Relaxed structures from a DFT study of gaseous Al(NEt2)2; name: bis(diethylamido)aluminium

They can include metastable forms and fragments. An ion may have rearranged or come apart. Learned potentials proposed many of the starting structures.

The neutral form of Al(NEt2)2 (1 Al, 8 C, 20 H and 2 N atoms, doublet), relaxed in ωB97X-D3(BJ):
31
pbc="F F F"
Al -1.273 -0.435 0.121
C 0.471 -3.864 -0.396
C 0.148 -2.825 0.679
N 0.216 -1.436 0.226
C 1.529 -0.997 -0.239
C 2.606 -0.97 0.847
H 0.318 -4.883 -0.005
H 1.516 -3.797 -0.736
H -0.181 -3.728 -1.274
H 0.81 -2.984 1.551
H -0.876 -3.007 1.049
H 1.878 -1.63 -1.076
H 1.42 0.013 -0.663
H 3.548 -0.562 0.447
H 2.29 -0.344 1.697
H 2.821 -1.978 1.235
C 0.902 2.837 -0.25
C 0.025 2.028 0.709
N -1.113 1.36 0.078
C -2.128 2.293 -0.389
C -3.38 1.605 -0.917
H 1.27 2.205 -1.074
H 0.352 3.681 -0.696
H 1.773 3.254 0.281
H -0.34 2.699 1.513
H 0.646 1.268 1.209
H -2.412 2.978 0.436
H -1.72 2.938 -1.191
H -4.107 2.348 -1.279
H -3.869 1.004 -0.133
H -3.141 0.933 -1.759

The cation of Al(NEt2)2 (1 Al, 8 C, 20 H and 2 N atoms, charge +1, singlet), relaxed in ωB97X-D3(BJ):
31
pbc="F F F"
Al -0.119 -0.015 -0.262
C 0.5 0.889 3.492
C -0.429 1.271 2.344
N 0.178 1.102 1.022
C 1.258 2.011 0.636
C 1.673 1.625 -0.779
H 0.821 -0.161 3.407
H 1.399 1.523 3.52
H -0.018 1.012 4.456
H -0.758 2.319 2.45
H -1.342 0.655 2.382
H 0.913 3.06 0.659
H 2.122 1.926 1.314
H 2.482 2.239 -1.197
H 0.829 1.742 -1.497
H 2.065 0.583 -0.817
C 1.005 -2.604 -0.174
C -0.078 -2.61 -1.244
N -0.685 -1.285 -1.292
C -1.785 -1.039 -2.217
C -2.245 0.401 -2.041
H 1.511 -3.575 -0.079
H 0.58 -2.372 0.822
H 1.798 -1.868 -0.414
H -0.844 -3.368 -1.007
H 0.352 -2.871 -2.226
H -2.617 -1.735 -2.01
H -1.459 -1.215 -3.257
H -3.083 0.664 -2.7
H -2.594 0.584 -1.005
H -1.43 1.112 -2.284

The anion of Al(NEt2)2 (1 Al, 8 C, 20 H and 2 N atoms, charge -1, singlet), relaxed in ωB97X-D3(BJ):
31
pbc="F F F"
Al 1.328 -1.292 0.064
C -0.29 -0.409 3.619
C 0.996 -0.354 2.782
N 0.79 -0.047 1.384
C 0.328 1.299 1.116
C 1.242 2.42 1.635
H -0.803 0.568 3.644
H -0.991 -1.143 3.188
H -0.076 -0.699 4.664
H 1.488 -1.343 2.833
H 1.7 0.352 3.275
H 0.249 1.408 0.023
H -0.699 1.487 1.511
H 0.882 3.406 1.289
H 2.27 2.273 1.265
H 1.282 2.453 2.736
C -2.303 -1.391 -1.685
C -1.234 -0.42 -1.161
N 0.135 -0.855 -1.34
C 0.518 -1.117 -2.71
C 0.582 0.129 -3.604
H -3.314 -1.043 -1.406
H -2.147 -2.395 -1.255
H -2.279 -1.488 -2.783
H -1.399 -0.29 -0.079
H -1.43 0.58 -1.616
H -0.146 -1.863 -3.202
H 1.52 -1.584 -2.689
H 0.928 -0.126 -4.623
H -0.405 0.614 -3.701
H 1.277 0.869 -3.173
